Relaxed structures from a DFT study of a neutral In atom on Si's site in clean Si(001)-2×1, strained by −1.5% in its plane

They can include metastable forms and reference structures, such as a clean host or a free molecule. Learned potentials proposed many of the starting structures, and made any amorphous part.

A slab (H32InSi223, net moment 1 μB), relaxed in r2SCAN+rVV10 with the first 64 atoms held:
256
Lattice="15.1441 0 0 0 15.1441 0 0 0 32.5" pbc="T T F"
H 1.122 1.893 6
H 2.664 1.893 6
H 4.908 1.893 6
H 6.45 1.893 6
H 8.694 1.893 6
H 10.236 1.893 6
H 12.48 1.893 6
H 14.022 1.893 6
H 1.122 5.679 6
H 2.664 5.679 6
H 4.908 5.679 6
H 6.45 5.679 6
H 8.694 5.679 6
H 10.236 5.679 6
H 12.48 5.679 6
H 14.022 5.679 6
H 1.122 9.465 6
H 2.664 9.465 6
H 4.908 9.465 6
H 6.45 9.465 6
H 8.694 9.465 6
H 10.236 9.465 6
H 12.48 9.465 6
H 14.022 9.465 6
H 1.122 13.251 6
H 2.664 13.251 6
H 4.908 13.251 6
H 6.45 13.251 6
H 8.694 13.251 6
H 10.236 13.251 6
H 12.48 13.251 6
H 14.022 13.251 6
Si 0 1.893 6.98
Si 3.786 1.893 6.98
Si 7.572 1.893 6.98
Si 11.358 1.893 6.98
Si 0 5.679 6.98
Si 3.786 5.679 6.98
Si 7.572 5.679 6.98
Si 11.358 5.679 6.98
Si 0 9.465 6.98
Si 3.786 9.465 6.98
Si 7.572 9.465 6.98
Si 11.358 9.465 6.98
Si 0 13.251 6.98
Si 3.786 13.251 6.98
Si 7.572 13.251 6.98
Si 11.358 13.251 6.98
Si 0 0 8.354
Si 3.786 0 8.354
Si 7.572 0 8.354
Si 11.358 0 8.354
Si 0 3.786 8.354
Si 3.786 3.786 8.354
Si 7.572 3.786 8.354
Si 11.358 3.786 8.354
Si 0 7.572 8.354
Si 3.786 7.572 8.354
Si 7.572 7.572 8.354
Si 11.358 7.572 8.354
Si 0 11.358 8.354
Si 3.786 11.358 8.354
Si 7.572 11.358 8.354
Si 11.358 11.358 8.354
Si 1.894 0.002 9.721
Si 5.679 0 9.73
Si 9.465 0.001 9.722
Si 13.251 0 9.73
Si 1.893 3.787 9.721
Si 5.679 3.786 9.73
Si 9.465 3.786 9.722
Si 13.251 3.786 9.73
Si 1.893 7.571 9.722
Si 5.679 7.571 9.73
Si 9.465 7.572 9.722
Si 13.251 7.571 9.73
Si 1.893 11.358 9.722
Si 5.679 11.358 9.73
Si 9.465 11.358 9.722
Si 13.251 11.358 9.73
Si 1.893 1.895 11.091
Si 5.679 1.893 11.106
Si 9.465 1.894 11.092
Si 13.251 1.893 11.106
Si 1.893 5.679 11.093
Si 5.679 5.679 11.108
Si 9.465 5.679 11.093
Si 13.251 5.678 11.108
Si 1.892 9.463 11.092
Si 5.679 9.464 11.107
Si 9.465 9.464 11.093
Si 13.251 9.464 11.106
Si 1.894 13.253 11.089
Si 5.679 13.251 11.108
Si 9.465 13.252 11.091
Si 13.251 13.251 11.108
Si 0.008 1.895 12.471
Si 3.777 1.895 12.472
Si 7.58 1.893 12.473
Si 11.35 1.895 12.473
Si 0.009 5.677 12.474
Si 3.777 5.678 12.475
Si 7.581 5.678 12.475
Si 11.349 5.679 12.475
Si 0.008 9.463 12.473
Si 3.777 9.463 12.472
Si 7.58 9.463 12.474
Si 11.35 9.465 12.474
Si 0.011 13.254 12.472
Si 3.776 13.251 12.473
Si 7.582 13.251 12.474
Si 11.349 13.253 12.474
Si 0.009 0.004 13.846
Si 3.766 0.002 13.845
Si 7.582 0.001 13.848
Si 11.339 0.003 13.848
Si 0.017 3.784 13.849
Si 3.776 3.786 13.85
Si 7.59 3.785 13.849
Si 0.01 7.569 13.849
Si 3.77 7.571 13.849
Si 7.582 7.57 13.85
Si 11.341 7.572 13.849
Si 0.024 11.36 13.842
Si 3.773 11.356 13.844
Si 7.591 11.357 13.846
Si 11.349 11.359 13.847
Si 11.348 3.786 13.85
Si 1.887 0.002 15.247
Si 5.672 -0.001 15.19
Si 13.245 0.009 15.193
Si 5.684 3.785 15.197
Si 13.255 3.786 15.198
Si 5.675 7.569 15.198
Si 13.246 7.572 15.196
Si 5.681 11.355 15.187
Si 9.47 11.356 15.249
Si 13.263 11.369 15.183
Si 9.46 0.005 15.251
Si 1.897 3.782 15.251
Si 9.469 3.786 15.252
Si 1.889 7.568 15.25
Si 9.461 7.571 15.251
Si 1.898 11.351 15.252
Si 13.264 9.477 16.542
Si 5.67 13.248 16.548
Si 1.889 1.891 16.64
Si 5.678 1.889 16.557
Si 9.462 1.897 16.644
Si 13.241 1.897 16.567
Si 1.894 5.675 16.636
Si 5.683 5.676 16.564
Si 9.465 5.678 16.638
Si 13.249 5.678 16.562
Si 1.897 9.456 16.642
Si 5.683 9.466 16.555
Si 9.468 9.464 16.637
Si 1.891 13.25 16.628
Si 9.464 13.253 16.63
Si 13.254 13.26 16.551
Si 3.826 1.88 17.971
Si 7.527 1.893 17.976
Si 11.388 1.906 17.99
Si 15.097 1.895 17.975
Si 3.826 5.666 17.972
Si 7.536 5.677 17.978
Si 11.396 5.681 17.976
Si 15.106 5.678 17.972
Si 3.835 9.449 17.974
Si 7.532 9.46 17.972
Si 11.417 9.483 17.952
Si 15.103 9.464 17.972
Si 3.819 13.244 17.965
Si 7.523 13.245 17.954
Si 11.401 13.267 17.959
Si 15.107 13.256 17.965
Si 15.1 0 19.347
Si 3.821 3.771 19.346
Si 15.052 3.789 19.349
Si 11.472 7.593 19.319
Si 3.819 11.35 19.335
Si 7.491 11.361 19.337
Si 11.402 11.377 19.327
Si 15.066 11.362 19.338
Si 3.862 15.131 19.347
Si 7.519 15.13 19.333
Si 11.424 0.003 19.355
Si 7.483 3.787 19.358
Si 11.372 3.803 19.375
Si 3.89 7.552 19.351
Si 7.554 7.57 19.351
Si 15.112 7.569 19.35
Si 9.537 7.663 20.548
Si 9.413 3.739 20.624
Si 1.863 3.77 20.594
Si 1.932 7.576 20.592
Si 1.868 11.353 20.598
Si 9.449 11.417 20.58
Si 1.912 15.142 20.602
Si 9.461 15.12 20.598
Si 13.271 -0.001 20.833
Si 5.644 3.763 20.844
Si 13.214 3.784 20.845
Si 13.28 7.565 20.842
Si 5.646 11.348 20.816
Si 13.225 11.372 20.817
Si 5.703 15.123 20.832
Si 5.731 7.539 20.851
Si 9.442 1.849 21.929
Si 1.906 5.673 21.918
Si 9.46 9.529 21.881
Si 1.888 13.246 21.946
Si 1.884 1.887 21.963
Si 1.9 9.462 21.956
Si 9.452 13.26 21.977
Si 13.241 1.89 22.249
In 9.513 5.77 22.222
Si 5.67 9.453 22.221
Si 13.28 9.476 22.222
Si 5.676 13.227 22.246
Si 5.675 1.865 22.25
Si 5.65 5.639 22.284
Si 13.302 5.67 22.274
Si 13.244 13.252 22.251
Si 11.259 9.447 23.423
Si 7.695 9.499 23.41
Si 3.681 1.761 23.517
Si 11.216 1.816 23.452
Si 7.678 1.92 23.5
Si 0.089 2.007 23.519
Si 0.158 5.561 23.483
Si 3.648 5.773 23.491
Si 3.694 9.339 23.512
Si 0.109 9.583 23.515
Si 0.101 13.141 23.502
Si 7.655 13.059 23.533
Si 3.677 13.347 23.499
Si 11.254 13.397 23.529
Si 7.395 5.424 23.856
Si 11.623 5.668 23.934
Si 0.989 0.002 24.25
Si 1.008 7.577 24.243
Si 2.794 11.341 24.248
Si 10.326 11.401 24.248
Si 8.564 15.06 24.245
Si 2.782 3.763 24.253
Si 10.398 3.814 24.32
Si 8.306 7.432 24.309
Si 10.612 7.59 24.698
Si 10.772 0.047 25.002
Si 0.574 3.79 25.009
Si 3.214 7.555 25.002
Si 8.121 11.244 24.992
Si 0.583 11.364 25.008
Si 3.199 15.122 25.008
Si 8.163 3.606 25.125

A slab (H32InSi223, net moment 1 μB), relaxed in r2SCAN+rVV10 with the first 64 atoms held:
256
Lattice="15.1441 0 0 0 15.1441 0 0 0 32.5" pbc="T T F"
H 1.122 1.893 6
H 2.664 1.893 6
H 4.908 1.893 6
H 6.45 1.893 6
H 8.694 1.893 6
H 10.236 1.893 6
H 12.48 1.893 6
H 14.022 1.893 6
H 1.122 5.679 6
H 2.664 5.679 6
H 4.908 5.679 6
H 6.45 5.679 6
H 8.694 5.679 6
H 10.236 5.679 6
H 12.48 5.679 6
H 14.022 5.679 6
H 1.122 9.465 6
H 2.664 9.465 6
H 4.908 9.465 6
H 6.45 9.465 6
H 8.694 9.465 6
H 10.236 9.465 6
H 12.48 9.465 6
H 14.022 9.465 6
H 1.122 13.251 6
H 2.664 13.251 6
H 4.908 13.251 6
H 6.45 13.251 6
H 8.694 13.251 6
H 10.236 13.251 6
H 12.48 13.251 6
H 14.022 13.251 6
Si 0 1.893 6.98
Si 3.786 1.893 6.98
Si 7.572 1.893 6.98
Si 11.358 1.893 6.98
Si 0 5.679 6.98
Si 3.786 5.679 6.98
Si 7.572 5.679 6.98
Si 11.358 5.679 6.98
Si 0 9.465 6.98
Si 3.786 9.465 6.98
Si 7.572 9.465 6.98
Si 11.358 9.465 6.98
Si 0 13.251 6.98
Si 3.786 13.251 6.98
Si 7.572 13.251 6.98
Si 11.358 13.251 6.98
Si 0 0 8.354
Si 3.786 0 8.354
Si 7.572 0 8.354
Si 11.358 0 8.354
Si 0 3.786 8.354
Si 3.786 3.786 8.354
Si 7.572 3.786 8.354
Si 11.358 3.786 8.354
Si 0 7.572 8.354
Si 3.786 7.572 8.354
Si 7.572 7.572 8.354
Si 11.358 7.572 8.354
Si 0 11.358 8.354
Si 3.786 11.358 8.354
Si 7.572 11.358 8.354
Si 11.358 11.358 8.354
Si 1.892 0.002 9.721
Si 5.679 0 9.73
Si 9.465 0.001 9.722
Si 13.251 0 9.73
Si 1.893 3.787 9.721
Si 5.679 3.786 9.73
Si 9.465 3.786 9.722
Si 13.251 3.786 9.73
Si 1.893 7.571 9.722
Si 5.679 7.571 9.73
Si 9.465 7.572 9.722
Si 13.251 7.572 9.73
Si 1.893 11.358 9.722
Si 5.679 11.358 9.73
Si 9.465 11.358 9.722
Si 13.251 11.358 9.73
Si 1.893 1.895 11.091
Si 5.68 1.893 11.106
Si 9.465 1.894 11.092
Si 13.251 1.893 11.106
Si 1.893 5.679 11.093
Si 5.679 5.678 11.107
Si 9.465 5.679 11.093
Si 13.251 5.679 11.107
Si 1.894 9.464 11.091
Si 5.679 9.464 11.107
Si 9.465 9.464 11.093
Si 13.251 9.464 11.107
Si 1.892 13.253 11.089
Si 5.679 13.251 11.108
Si 9.465 13.252 11.092
Si 13.251 13.251 11.108
Si 0.009 1.894 12.472
Si 3.777 1.895 12.471
Si 7.581 1.894 12.473
Si 11.35 1.894 12.473
Si 0.008 5.678 12.474
Si 3.778 5.678 12.474
Si 7.58 5.678 12.474
Si 11.35 5.679 12.475
Si 0.009 9.462 12.472
Si 3.777 9.464 12.473
Si 7.58 9.464 12.474
Si 11.35 9.464 12.474
Si 0.01 13.25 12.473
Si 3.775 13.255 12.471
Si 7.581 13.252 12.474
Si 11.349 13.252 12.473
Si 0.02 0.001 13.845
Si 3.777 0.005 13.846
Si 7.591 0.002 13.848
Si 11.348 0.002 13.848
Si 0.01 3.785 13.85
Si 3.769 3.785 13.849
Si 11.34 3.786 13.849
Si 0.016 7.57 13.849
Si 3.776 7.57 13.849
Si 7.59 7.571 13.848
Si 11.348 7.571 13.85
Si 0.013 11.355 13.844
Si 3.762 11.361 13.842
Si 7.581 11.358 13.847
Si 11.339 11.358 13.846
Si 7.582 3.786 13.85
Si 1.9 0.001 15.248
Si 5.685 0.009 15.193
Si 13.259 -0.001 15.19
Si 5.675 3.786 15.198
Si 13.246 3.785 15.197
Si 5.684 7.572 15.196
Si 13.255 7.569 15.197
Si 5.667 11.369 15.184
Si 9.46 11.356 15.25
Si 13.249 11.355 15.187
Si 9.471 0.005 15.251
Si 1.889 3.782 15.251
Si 9.461 3.786 15.252
Si 1.897 7.568 15.25
Si 9.469 7.571 15.251
Si 1.887 11.351 15.252
Si 5.667 9.478 16.541
Si 13.26 13.248 16.548
Si 1.897 1.891 16.64
Si 5.689 1.897 16.567
Si 9.468 1.896 16.643
Si 13.253 1.889 16.557
Si 1.892 5.675 16.636
Si 5.681 5.679 16.562
Si 9.465 5.678 16.638
Si 13.248 5.676 16.564
Si 1.889 9.456 16.642
Si 9.462 9.463 16.638
Si 13.247 9.466 16.554
Si 1.895 13.25 16.628
Si 5.676 13.26 16.551
Si 9.466 13.252 16.63
Si 3.833 1.894 17.975
Si 7.541 1.906 17.989
Si 11.403 1.892 17.976
Si 15.104 1.881 17.971
Si 3.824 5.678 17.972
Si 7.534 5.682 17.976
Si 11.394 5.676 17.978
Si 15.104 5.667 17.972
Si 15.095 9.449 17.974
Si 3.827 9.463 17.971
Si 7.513 9.483 17.952
Si 11.398 9.459 17.972
Si 11.407 13.244 17.955
Si 15.111 13.245 17.965
Si 3.824 13.255 17.966
Si 7.529 13.268 17.959
Si 3.83 0 19.347
Si 3.879 3.788 19.35
Si 15.109 3.771 19.346
Si 7.459 7.593 19.319
Si 15.111 11.349 19.336
Si 3.864 11.362 19.338
Si 7.528 11.377 19.327
Si 11.439 11.36 19.337
Si 11.411 15.129 19.334
Si 15.069 15.132 19.347
Si 7.507 0.004 19.355
Si 7.558 3.803 19.374
Si 11.447 3.786 19.357
Si 3.818 7.568 19.35
Si 11.375 7.57 19.352
Si 15.039 7.552 19.352
Si 9.393 7.664 20.55
Si 9.517 3.739 20.621
Si 1.924 3.769 20.594
Si 1.854 7.576 20.591
Si 1.919 11.352 20.598
Si 9.481 11.418 20.58
Si 1.874 15.142 20.603
Si 9.469 15.121 20.598
Si 5.66 -0.001 20.833
Si 5.717 3.784 20.845
Si 13.286 3.763 20.844
Si 5.651 7.565 20.842
Si 13.284 11.348 20.817
Si 5.705 11.372 20.818
Si 13.228 15.122 20.832
Si 13.199 7.539 20.851
Si 9.489 1.85 21.928
Si 1.88 5.673 21.917
Si 9.469 9.53 21.882
Si 1.898 13.245 21.946
Si 1.903 1.888 21.964
Si 1.886 9.461 21.957
Si 9.478 13.261 21.978
Si 5.691 1.891 22.249
In 9.416 5.768 22.221
Si 5.651 9.476 22.223
Si 13.26 9.453 22.223
Si 13.254 13.227 22.247
Si 13.256 1.864 22.251
Si 13.28 5.639 22.283
Si 5.63 5.67 22.274
Si 5.687 13.252 22.251
Si 7.672 9.445 23.424
Si 11.235 9.501 23.411
Si 0.106 1.759 23.518
Si 7.716 1.814 23.453
Si 11.253 1.922 23.5
Si 3.699 2.009 23.519
Si 3.628 5.563 23.481
Si 0.138 5.771 23.49
Si 0.092 9.336 23.513
Si 3.677 9.586 23.516
Si 3.685 13.143 23.502
Si 11.275 13.061 23.534
Si 0.11 13.344 23.5
Si 7.676 13.396 23.53
Si 11.535 5.424 23.857
Si 7.308 5.668 23.934
Si 2.777 7.579 24.242
Si 0.993 11.338 24.249
Si 8.604 11.4 24.248
Si 10.366 15.062 24.247
Si 2.8 0.005 24.251
Si 1.006 3.761 24.252
Si 8.534 3.814 24.319
Si 10.623 7.432 24.307
Si 8.32 7.589 24.7
Si 8.159 0.047 25.003
Si 3.213 3.793 25.009
Si 0.572 7.552 25.002
Si 10.808 11.246 24.994
Si 3.203 11.366 25.009
Si 0.589 15.12 25.006
Si 10.769 3.607 25.129

A slab (H32InSi223, net moment 1 μB), relaxed in r2SCAN+rVV10 with the first 64 atoms held:
256
Lattice="15.1441 0 0 0 15.1441 0 0 0 32.5" pbc="T T F"
H 1.122 1.893 6
H 2.664 1.893 6
H 4.908 1.893 6
H 6.45 1.893 6
H 8.694 1.893 6
H 10.236 1.893 6
H 12.48 1.893 6
H 14.022 1.893 6
H 1.122 5.679 6
H 2.664 5.679 6
H 4.908 5.679 6
H 6.45 5.679 6
H 8.694 5.679 6
H 10.236 5.679 6
H 12.48 5.679 6
H 14.022 5.679 6
H 1.122 9.465 6
H 2.664 9.465 6
H 4.908 9.465 6
H 6.45 9.465 6
H 8.694 9.465 6
H 10.236 9.465 6
H 12.48 9.465 6
H 14.022 9.465 6
H 1.122 13.251 6
H 2.664 13.251 6
H 4.908 13.251 6
H 6.45 13.251 6
H 8.694 13.251 6
H 10.236 13.251 6
H 12.48 13.251 6
H 14.022 13.251 6
Si 0 1.893 6.98
Si 3.786 1.893 6.98
Si 7.572 1.893 6.98
Si 11.358 1.893 6.98
Si 0 5.679 6.98
Si 3.786 5.679 6.98
Si 7.572 5.679 6.98
Si 11.358 5.679 6.98
Si 0 9.465 6.98
Si 3.786 9.465 6.98
Si 7.572 9.465 6.98
Si 11.358 9.465 6.98
Si 0 13.251 6.98
Si 3.786 13.251 6.98
Si 7.572 13.251 6.98
Si 11.358 13.251 6.98
Si 0 0 8.354
Si 3.786 0 8.354
Si 7.572 0 8.354
Si 11.358 0 8.354
Si 0 3.786 8.354
Si 3.786 3.786 8.354
Si 7.572 3.786 8.354
Si 11.358 3.786 8.354
Si 0 7.572 8.354
Si 3.786 7.572 8.354
Si 7.572 7.572 8.354
Si 11.358 7.572 8.354
Si 0 11.358 8.354
Si 3.786 11.358 8.354
Si 7.572 11.358 8.354
Si 11.358 11.358 8.354
Si 1.893 0 9.723
Si 5.679 0 9.729
Si 9.464 0 9.723
Si 13.251 0 9.723
Si 1.893 3.786 9.723
Si 5.679 3.785 9.73
Si 9.465 3.785 9.723
Si 13.251 3.785 9.73
Si 1.893 7.573 9.723
Si 5.679 7.572 9.73
Si 9.465 7.572 9.723
Si 13.251 7.572 9.729
Si 1.893 11.359 9.723
Si 5.679 11.359 9.73
Si 9.465 11.359 9.723
Si 13.251 11.359 9.73
Si 1.894 1.892 11.095
Si 5.68 1.891 11.107
Si 9.465 1.891 11.095
Si 13.252 1.887 11.101
Si 1.893 5.679 11.093
Si 5.68 5.679 11.106
Si 9.466 5.678 11.093
Si 13.251 5.679 11.105
Si 1.893 9.466 11.093
Si 5.679 9.466 11.106
Si 9.465 9.465 11.094
Si 13.251 9.466 11.105
Si 1.894 13.253 11.095
Si 5.679 13.253 11.106
Si 9.464 13.252 11.094
Si 13.25 13.257 11.101
Si 0.006 1.887 12.471
Si 3.78 1.892 12.476
Si 7.579 1.89 12.476
Si 11.355 1.885 12.47
Si 0.007 5.679 12.473
Si 3.779 5.68 12.474
Si 7.58 5.678 12.473
Si 11.352 5.679 12.473
Si 0.006 9.467 12.473
Si 3.778 9.467 12.474
Si 7.579 9.465 12.474
Si 11.351 9.466 12.474
Si 0.003 13.26 12.469
Si 3.78 13.254 12.475
Si 7.578 13.252 12.475
Si 11.352 13.257 12.471
Si 0.004 3.78 13.839
Si 3.772 3.786 13.848
Si 7.582 3.784 13.847
Si 11.353 3.778 13.838
Si 0.015 7.574 13.846
Si 3.777 7.574 13.848
Si 7.589 7.571 13.848
Si 11.351 7.572 13.848
Si 3.77 11.361 13.848
Si 7.579 11.358 13.849
Si 11.346 11.365 13.842
Si 15.143 11.368 13.837
Si 0.021 0.001 13.856
Si 3.781 0 13.856
Si 11.349 -0.001 13.856
Si 7.588 15.142 13.856
Si 13.258 0 15.204
Si 1.881 3.779 15.233
Si 5.677 3.788 15.2
Si 9.474 3.771 15.23
Si 13.249 3.789 15.2
Si 1.895 7.576 15.246
Si 5.684 7.572 15.197
Si 9.471 7.571 15.247
Si 13.256 7.573 15.2
Si 1.875 11.377 15.229
Si 5.673 11.357 15.201
Si 9.466 11.366 15.237
Si 13.245 11.36 15.199
Si 5.685 15.143 15.21
Si 1.904 0.004 15.26
Si 9.467 15.14 15.259
Si 1.904 1.901 16.641
Si 5.684 1.897 16.571
Si 9.463 1.894 16.639
Si 13.255 1.896 16.564
Si 1.883 5.667 16.611
Si 5.681 5.681 16.566
Si 9.486 5.657 16.606
Si 13.257 5.682 16.568
Si 1.873 9.491 16.605
Si 5.677 9.462 16.566
Si 9.472 9.477 16.617
Si 13.247 9.466 16.565
Si 5.68 13.245 16.576
Si 9.46 13.244 16.643
Si 13.254 13.25 16.568
Si 1.901 13.251 16.642
Si 3.8 5.677 17.947
Si 7.568 5.662 17.939
Si 3.789 9.49 17.936
Si 3.835 1.909 17.989
Si 7.535 1.897 17.988
Si 11.396 1.896 17.973
Si 15.114 1.902 17.973
Si 11.397 5.68 17.975
Si 15.115 5.691 17.979
Si 7.551 9.468 17.956
Si 11.389 9.461 17.976
Si 15.104 9.468 17.972
Si 3.828 13.247 17.995
Si 7.531 13.239 17.994
Si 11.394 13.242 17.975
Si 15.114 13.252 17.979
Si 15.076 0.008 19.344
Si 15.12 3.795 19.349
Si 3.711 7.589 19.258
Si 7.588 7.552 19.273
Si 11.39 15.142 19.338
Si 3.832 0.009 19.36
Si 3.877 3.81 19.365
Si 7.544 3.798 19.361
Si 11.442 3.789 19.35
Si 11.399 7.57 19.359
Si 15.05 7.584 19.363
Si 3.871 11.344 19.371
Si 7.532 11.337 19.371
Si 11.435 11.35 19.354
Si 15.115 11.355 19.351
Si 7.493 15.142 19.364
Si 1.875 0.011 20.613
Si 1.928 3.799 20.617
Si 9.499 3.789 20.617
Si 1.846 7.594 20.614
Si 9.454 7.566 20.617
Si 9.491 11.347 20.62
Si 1.921 11.351 20.622
Si 9.446 15.14 20.612
Si 13.224 0.002 20.81
Si 13.288 3.791 20.829
Si 13.217 7.577 20.834
Si 13.282 11.356 20.83
Si 5.656 0.008 20.857
Si 5.719 3.804 20.862
In 5.629 7.595 20.891
Si 5.708 11.353 20.873
Si 1.9 1.905 21.97
Si 9.475 1.891 21.959
Si 1.915 5.693 21.963
Si 9.461 5.675 21.981
Si 1.911 9.473 22.004
Si 9.443 9.458 21.982
Si 9.47 13.245 21.962
Si 1.896 13.256 21.952
Si 13.256 1.887 22.226
Si 13.254 5.684 22.242
Si 13.249 9.467 22.25
Si 13.252 13.261 22.223
Si 5.691 1.903 22.276
Si 5.681 13.258 22.28
Si 5.707 5.547 22.461
Si 5.664 9.602 22.477
Si 0.09 1.766 23.503
Si 7.702 1.799 23.528
Si 11.277 2 23.503
Si 3.688 2.053 23.538
Si 11.269 5.566 23.521
Si 0.107 5.784 23.5
Si 0.089 9.348 23.531
Si 11.257 9.582 23.517
Si 11.274 13.147 23.501
Si 3.665 13.169 23.525
Si 0.095 13.362 23.483
Si 7.694 13.356 23.531
Si 3.658 5.596 23.578
Si 7.721 5.759 23.613
Si 7.7 9.393 23.608
Si 3.645 9.677 23.646
Si 2.775 0.043 24.239
Si 10.377 0.002 24.254
Si 0.95 3.769 24.268
Si 8.658 3.766 24.324
Si 2.783 7.626 24.312
Si 10.393 7.574 24.287
Si 0.945 11.367 24.285
Si 8.64 11.384 24.326
Si 8.171 0.005 25.018
Si 10.876 3.769 25.03
Si 0.561 7.56 25.012
Si 10.861 11.379 25.025
Si 0.568 15.134 24.997
Si 3.143 3.801 25.054
Si 8.195 7.578 25.069
Si 3.121 11.458 25.106
